Relaxed crystal structures

NiBSb2 (I4/mmm), relaxed in r2SCAN+rVV10:
{"group": "I4/mmm", "cell": {"a": 3.011, "c": 31.939}, "sites": [["Ni", "4e", 0, 0, 0.2072], ["B", "4d", 0, 0.5, 0.25], ["Sb", "4e", 0, 0, 0.0449], ["Sb", "4e", 0, 0, 0.3498]]}

NiBSb2 (Cmcm), relaxed in r2SCAN+rVV10:
{"group": "Cmcm", "cell": {"a": 3.119, "b": 30.25, "c": 3.055}, "sites": [["Ni", "4c", 0, 0.0333, 0.25], ["B", "4c", 0, 0.4861, 0.25], ["Sb", "4c", 0, 0.4034, 0.25], ["Sb", "4c", 0, 0.2961, 0.25]]}

NiBSb2 (P-4m2), relaxed in r2SCAN+rVV10:
{"group": "P-4m2", "cell": {"a": 3.022, "c": 158.668}, "sites": [["Ni", "2g", 0, 0.5, 0.0047], ["Ni", "2e", 0, 0, 0.0179], ["Ni", "2f", 0.5, 0.5, 0.0272], ["Ni", "2g", 0.5, 0, 0.0404], ["Ni", "2g", 0, 0.5, 0.0497], ["Ni", "2e", 0, 0, 0.0629], ["Ni", "2f", 0.5, 0.5, 0.0723], ["Ni", "2g", 0.5, 0, 0.0855], ["Ni", "2g", 0, 0.5, 0.0946], ["Ni", "2e", 0, 0, 0.1076], ["B", "2g", 0.5, 0, 0.0083], ["B", "2f", 0.5, 0.5, 0.0143], ["B", "2e", 0, 0, 0.0308], ["B", "2g", 0, 0.5, 0.0368], ["B", "2g", 0.5, 0, 0.0533], ["B", "2f", 0.5, 0.5, 0.0594], ["B", "2e", 0, 0, 0.0758], ["B", "2g", 0, 0.5, 0.0819], ["B", "2g", 0.5, 0, 0.0985], ["B", "2f", 0.5, 0.5, 0.1043], ["Sb", "2f", 0.5, 0.5, 0.1205], ["Sb", "2f", 0.5, 0.5, 0.1417], ["Sb", "2f", 0.5, 0.5, 0.1606], ["Sb", "2f", 0.5, 0.5, 0.1802], ["Sb", "2f", 0.5, 0.5, 0.1995], ["Sb", "2f", 0.5, 0.5, 0.219], ["Sb", "2f", 0.5, 0.5, 0.2383], ["Sb", "2f", 0.5, 0.5, 0.2578], ["Sb", "2f", 0.5, 0.5, 0.2771], ["Sb", "2f", 0.5, 0.5, 0.2965], ["Sb", "2f", 0.5, 0.5, 0.3159], ["Sb", "2f", 0.5, 0.5, 0.3353], ["Sb", "2f", 0.5, 0.5, 0.3546], ["Sb", "2f", 0.5, 0.5, 0.374], ["Sb", "2f", 0.5, 0.5, 0.3934], ["Sb", "2f", 0.5, 0.5, 0.4128], ["Sb", "2f", 0.5, 0.5, 0.4322], ["Sb", "2f", 0.5, 0.5, 0.4515], ["Sb", "2f", 0.5, 0.5, 0.4709], ["Sb", "2f", 0.5, 0.5, 0.4903]]}

NiBSb2 (Cmmm), relaxed in r2SCAN+rVV10:
{"group": "Cmmm", "cell": {"a": 3.02, "b": 32.798, "c": 2.974}, "sites": [["Ni", "4i", 0, 0.2203, 0], ["B", "4j", 0, 0.2638, 0.5], ["Sb", "4i", 0, 0.0471, 0], ["Sb", "4i", 0, 0.1411, 0]]}

NiBSb2 (P-1), relaxed in r2SCAN+rVV10:
{"group": "P-1", "cell": {"a": 4.316, "b": 4.263, "c": 80.768, "alpha": 89.16, "beta": 90.55, "gamma": 89.84}, "sites": [["Ni", "2i", 0.6272, 0.1214, 0.0129], ["Ni", "2i", 0.1273, 0.6215, 0.0129], ["Ni", "2i", 0.1303, 0.1163, 0.0312], ["Ni", "2i", 0.6305, 0.6164, 0.0312], ["Ni", "2i", 0.3858, 0.3585, 0.0572], ["Ni", "2i", 0.8844, 0.8598, 0.0572], ["Ni", "2i", 0.3857, 0.8518, 0.0752], ["Ni", "2i", 0.8909, 0.3566, 0.0753], ["Ni", "2i", 0.639, 0.0967, 0.0999], ["Ni", "2i", 0.1467, 0.5984, 0.0999], ["B", "2i", 0.1261, 0.1234, 0.0059], ["B", "2i", 0.6261, 0.6233, 0.0059], ["B", "2i", 0.6319, 0.1144, 0.0383], ["B", "2i", 0.1315, 0.6144, 0.0383], ["B", "2i", 0.3837, 0.8611, 0.05], ["B", "2i", 0.8839, 0.3613, 0.05], ["B", "2i", 0.3907, 0.3507, 0.0826], ["B", "2i", 0.888, 0.8536, 0.0828], ["B", "2i", 0.1415, 0.099, 0.0941], ["B", "2i", 0.6417, 0.5986, 0.0941], ["Sb", "2i", 0.6999, 0.0986, 0.1335], ["Sb", "2i", 0.15, 0.5919, 0.1312], ["Sb", "2i", 0.6779, 0.0836, 0.1698], ["Sb", "2i", 0.2236, 0.5857, 0.1717], ["Sb", "2i", 0.7606, 0.075, 0.2105], ["Sb", "2i", 0.2153, 0.5733, 0.2081], ["Sb", "2i", 0.7536, 0.063, 0.2466], ["Sb", "2i", 0.2988, 0.564, 0.2494], ["Sb", "2i", 0.8375, 0.0538, 0.2882], ["Sb", "2i", 0.2925, 0.5527, 0.2855], ["Sb", "2i", 0.8269, 0.043, 0.3242], ["Sb", "2i", 0.3713, 0.544, 0.3269], ["Sb", "2i", 0.9063, 0.034, 0.3657], ["Sb", "2i", 0.3618, 0.5329, 0.3629], ["Sb", "2i", 0.8956, 0.0233, 0.4017], ["Sb", "2i", 0.4398, 0.5244, 0.4045], ["Sb", "2i", 0.973, 0.0148, 0.4433], ["Sb", "2i", 0.4289, 0.5136, 0.4404], ["Sb", "2i", 0.9616, 0.0041, 0.4792], ["Sb", "2i", 0.5056, 0.5053, 0.4821]]}

NiBSb2 (I4/mmm), relaxed in r2SCAN+rVV10:
{"group": "I4/mmm", "cell": {"a": 3.016, "c": 32.592}, "sites": [["Ni", "4e", 0, 0, 0.2082], ["B", "4d", 0, 0.5, 0.25], ["Sb", "4e", 0, 0, 0.3482], ["Sb", "4e", 0, 0, 0.4556]]}

NiBSb2 (Cmmm), relaxed in r2SCAN+rVV10:
{"group": "Cmmm", "cell": {"a": 3.006, "b": 33.399, "c": 3.001}, "sites": [["Ni", "4i", 0, 0.221, 0], ["B", "4j", 0, 0.2635, 0.5], ["Sb", "4j", 0, 0.457, 0.5], ["Sb", "4i", 0, 0.1447, 0]]}

NiBSb2 (Cmcm), relaxed in r2SCAN+rVV10:
{"group": "Cmcm", "cell": {"a": 7.761, "b": 11.36, "c": 3.229}, "sites": [["Ni", "4c", 0, 0.8514, 0.25], ["B", "4c", 0, 0.0312, 0.25], ["Sb", "8g", 0.2913, 0.139, 0.25]]}

B6Sb (P-3m1), relaxed in r2SCAN+rVV10:
{"group": "P-3m1", "cell": {"a": 4.8, "c": 7.791}, "sites": [["B", "6i", 0.1215, 0.243, 0.821], ["B", "6i", 0.1966, 0.3932, 0.0412], ["Sb", "2d", "1/3", "2/3", 0.6359]]}

NiBSb2 (P2/m), relaxed in r2SCAN+rVV10:
{"group": "P2/m", "cell": {"a": 5.146, "b": 26.281, "c": 6.356, "beta": 93.14}, "sites": [["B", "2m", 0.3385, 0, -0.0219], ["B", "2m", 0.2012, 0, 0.2285], ["B", "4o", 0.9, 0.0327, 0.2066], ["B", "4o", 0.1594, 0.0535, 0.0522], ["Ni", "1g", 0.5, 0, 0.5], ["Sb", "2k", 0, 0.0815, 0.5], ["Ni", "2l", 0.5, 0.1373, 0.5], ["Sb", "4o", 0.2983, 0.1333, 0.1381], ["Ni", "2i", 0, 0.2037, 0], ["Sb", "4o", 0.7772, 0.2084, 0.3553], ["Ni", "2l", 0.5, 0.2804, 0.5], ["Sb", "4o", 0.282, 0.2789, 0.1366], ["Ni", "2i", 0, 0.3527, 0], ["Sb", "4o", 0.7776, 0.3533, 0.3553], ["Ni", "2l", 0.5, 0.4267, 0.5], ["Sb", "4o", 0.2832, 0.4265, 0.1375], ["Ni", "1b", 0, 0.5, 0], ["Sb", "2n", 0.777, 0.5, 0.3555]]}

NiBSb2 (P2/m), relaxed in r2SCAN+rVV10:
{"group": "P2/m", "cell": {"a": 5.212, "b": 26.39, "c": 6.339, "beta": 92.31}, "sites": [["B", "2m", 0.3403, 0, -0.0148], ["B", "2m", 0.1757, 0, 0.217], ["B", "4o", 0.8886, 0.0328, 0.2017], ["B", "4o", 0.1583, 0.0542, 0.0555], ["Ni", "1c", 0, 0, 0.5], ["Sb", "2k", 0, 0.0922, 0.5], ["Ni", "2l", 0.5, 0.1434, 0.5], ["Sb", "4o", 0.2945, 0.1349, 0.138], ["Ni", "2i", 0, 0.2057, 0], ["Sb", "4o", 0.7791, 0.2128, 0.3549], ["Ni", "2l", 0.5, 0.2835, 0.5], ["Sb", "4o", 0.2811, 0.281, 0.1362], ["Ni", "2i", 0, 0.3543, 0], ["Sb", "4o", 0.7802, 0.3552, 0.3563], ["Ni", "2l", 0.5, 0.4277, 0.5], ["Sb", "4o", 0.2833, 0.4273, 0.1376], ["Ni", "1b", 0, 0.5, 0], ["Sb", "2n", 0.7798, 0.5, 0.3563]]}

NiBSb2 (P-1), relaxed in r2SCAN+rVV10:
{"group": "P-1", "cell": {"a": 4.147, "b": 7.367, "c": 50.552, "alpha": 87.7, "beta": 85.17, "gamma": 90.21}, "sites": [["Ni", "2i", 0.8638, 0.143, 0.0096], ["Ni", "2i", 0.3638, 0.3503, 0.0096], ["Ni", "2i", 0.5831, 0.8453, 0.0317], ["Ni", "2i", 0.0821, 0.6381, 0.0312], ["Ni", "2i", 0.3122, 0.1317, 0.0502], ["Ni", "2i", 0.8104, 0.3379, 0.0503], ["Ni", "2i", 0.04, 0.8372, 0.0722], ["Ni", "2i", 0.5336, 0.6258, 0.0729], ["Ni", "2i", 0.7668, 0.1203, 0.0916], ["Ni", "2i", 0.257, 0.3233, 0.0905], ["B", "2i", 0.8621, 0.429, 0.0102], ["B", "2i", 0.3629, 0.065, 0.0102], ["B", "2i", 0.5838, 0.5597, 0.0309], ["B", "2i", 0.0836, 0.9231, 0.031], ["B", "2i", 0.3065, 0.4188, 0.0513], ["B", "2i", 0.8087, 0.0522, 0.0521], ["B", "2i", 0.0292, 0.5509, 0.0727], ["B", "2i", 0.5339, 0.9078, 0.0738], ["B", "2i", 0.7598, 0.4008, 0.0918], ["B", "2i", 0.2609, 0.0378, 0.0935], ["Sb", "2i", 0.8474, 0.7935, 0.1687], ["Sb", "2i", 0.4249, 0.5957, 0.1233], ["Sb", "2i", 0.3893, 0.0098, 0.14], ["Sb", "2i", 0.9022, 0.3238, 0.138], ["Sb", "2i", 0.3076, 0.5994, 0.2119], ["Sb", "2i", 0.8102, 0.1034, 0.2083], ["Sb", "2i", 0.2768, 0.9329, 0.2404], ["Sb", "2i", 0.7705, 0.4282, 0.2444], ["Sb", "2i", 0.2241, 0.2439, 0.2894], ["Sb", "2i", 0.7243, 0.7386, 0.2883], ["Sb", "2i", 0.1907, 0.5683, 0.3203], ["Sb", "2i", 0.6902, 0.0654, 0.3205], ["Sb", "2i", 0.1411, 0.8816, 0.3671], ["Sb", "2i", 0.6406, 0.3797, 0.3671], ["Sb", "2i", 0.1075, 0.2046, 0.3985], ["Sb", "2i", 0.6079, 0.7047, 0.3984], ["Sb", "2i", 0.058, 0.5191, 0.4453], ["Sb", "2i", 0.5576, 0.0194, 0.4453], ["Sb", "2i", 0.0248, 0.8425, 0.4765], ["Sb", "2i", 0.5251, 0.3428, 0.4766]]}

NiBSb2 (Cmmm), relaxed in r2SCAN+rVV10:
{"group": "Cmmm", "cell": {"a": 3.013, "b": 159.925, "c": 3.013}, "sites": [["Ni", "4i", 0, 0.2435, 0], ["Ni", "4j", 0, 0.2658, 0.5], ["Ni", "4j", 0, 0.221, 0.5], ["Ni", "4i", 0, 0.2881, 0], ["Ni", "4i", 0, 0.1993, 0], ["B", "4j", 0, 0.253, 0.5], ["B", "4i", 0, 0.2306, 0], ["B", "4i", 0, 0.2754, 0], ["B", "4j", 0, 0.2081, 0.5], ["B", "4j", 0, 0.2978, 0.5], ["Sb", "4i", 0, 0.0096, 0], ["Sb", "4i", 0, 0.0289, 0], ["Sb", "4i", 0, 0.0482, 0], ["Sb", "4i", 0, 0.0674, 0], ["Sb", "4i", 0, 0.0867, 0], ["Sb", "4i", 0, 0.1059, 0], ["Sb", "4i", 0, 0.1253, 0], ["Sb", "4i", 0, 0.1444, 0], ["Sb", "4i", 0, 0.1637, 0], ["Sb", "4i", 0, 0.183, 0]]}

NiBSb2 (P21/c), relaxed in r2SCAN+rVV10:
{"group": "P2_1/c", "cell": {"a": 36.321, "b": 6.343, "c": 6.418, "beta": 94.59}, "sites": [["Ni", "4e", 0.0427, 0.0004, 0.1989], ["Ni", "4e", 0.1279, 0.5024, 0.0967], ["Ni", "4e", 0.2142, 0.0038, 0.9914], ["Ni", "4e", 0.4487, 0.0272, 0.3587], ["Ni", "4e", 0.4508, 0.5636, 0.2387], ["B", "4e", 0.4541, 0.002, 0.0521], ["B", "4e", 0.4716, 0.2214, 0.6286], ["B", "4e", 0.4749, 0.1873, 0.8891], ["B", "4e", 0.4762, 0.7488, 0.9764], ["B", "4e", 0.483, 0.6747, 0.7268], ["Sb", "4e", 0.0238, 0.6416, 0.3314], ["Sb", "4e", 0.0614, 0.1403, 0.5676], ["Sb", "4e", 0.1092, 0.6407, 0.7283], ["Sb", "4e", 0.1465, 0.143, 0.9625], ["Sb", "4e", 0.1947, 0.6482, 0.1323], ["Sb", "4e", 0.2279, 0.1338, 0.3576], ["Sb", "4e", 0.2852, 0.5496, 0.4635], ["Sb", "4e", 0.3008, 0.5059, 1.0257], ["Sb", "4e", 0.3875, 0.0355, 0.5445], ["Sb", "4e", 0.3887, 0.4988, 0.5883]]}

NiBSb2 (C2/m), no spin, relaxed in r2SCAN+rVV10:
{"group": "C2/m", "cell": {"a": 237.283, "b": 3.029, "c": 4.031, "beta": 89.25}, "sites": [["Ni", "4i", 0.7484, 0, 0.7465], ["Ni", "4i", 0.7373, 0, 0.0198], ["Ni", "4i", 0.7262, 0, 0.2922], ["Ni", "4i", 0.7152, 0, 0.5644], ["Ni", "4i", 0.7041, 0, 0.8285], ["Ni", "4i", 0.2405, 0, 0.5269], ["Ni", "4i", 0.2295, 0, 0.8003], ["Ni", "4i", 0.2184, 0, 0.0704], ["Ni", "4i", 0.2074, 0, 0.3365], ["Ni", "4i", 0.1967, 0, 0.1076], ["B", "4i", 0.7452, 0, 0.2523], ["B", "4i", 0.7342, 0, 0.5255], ["B", "4i", 0.7231, 0, 0.7981], ["B", "4i", 0.712, 0, 0.0688], ["B", "4i", 0.7007, 0, 0.3557], ["B", "4i", 0.2437, 0, 0.021], ["B", "4i", 0.2326, 0, 0.2948], ["B", "4i", 0.2216, 0, 0.5649], ["B", "4i", 0.2105, 0, 0.8396], ["B", "4i", 0.1993, 0, 0.5948], ["Sb", "4i", 0.1893, 0, 0.6137], ["Sb", "4i", 0.1784, 0, 0.1122], ["Sb", "4i", 0.1693, 0, 0.6214], ["Sb", "4i", 0.1592, 0, 0.1247], ["Sb", "4i", 0.1497, 0, 0.6354], ["Sb", "4i", 0.14, 0, 0.1403], ["Sb", "4i", 0.1303, 0, 0.6493], ["Sb", "4i", 0.1208, 0, 0.1563], ["Sb", "4i", 0.111, 0, 0.6637], ["Sb", "4i", 0.1014, 0, 0.1716], ["Sb", "4i", 0.0917, 0, 0.6787], ["Sb", "4i", 0.0821, 0, 0.1865], ["Sb", "4i", 0.0724, 0, 0.6937], ["Sb", "4i", 0.0628, 0, 0.2014], ["Sb", "4i", 0.0531, 0, 0.7087], ["Sb", "4i", 0.0435, 0, 0.2164], ["Sb", "4i", 0.0338, 0, 0.7237], ["Sb", "4i", 0.0241, 0, 0.2313], ["Sb", "4i", 0.0145, 0, 0.7388], ["Sb", "4i", 0.0048, 0, 0.2462]]}
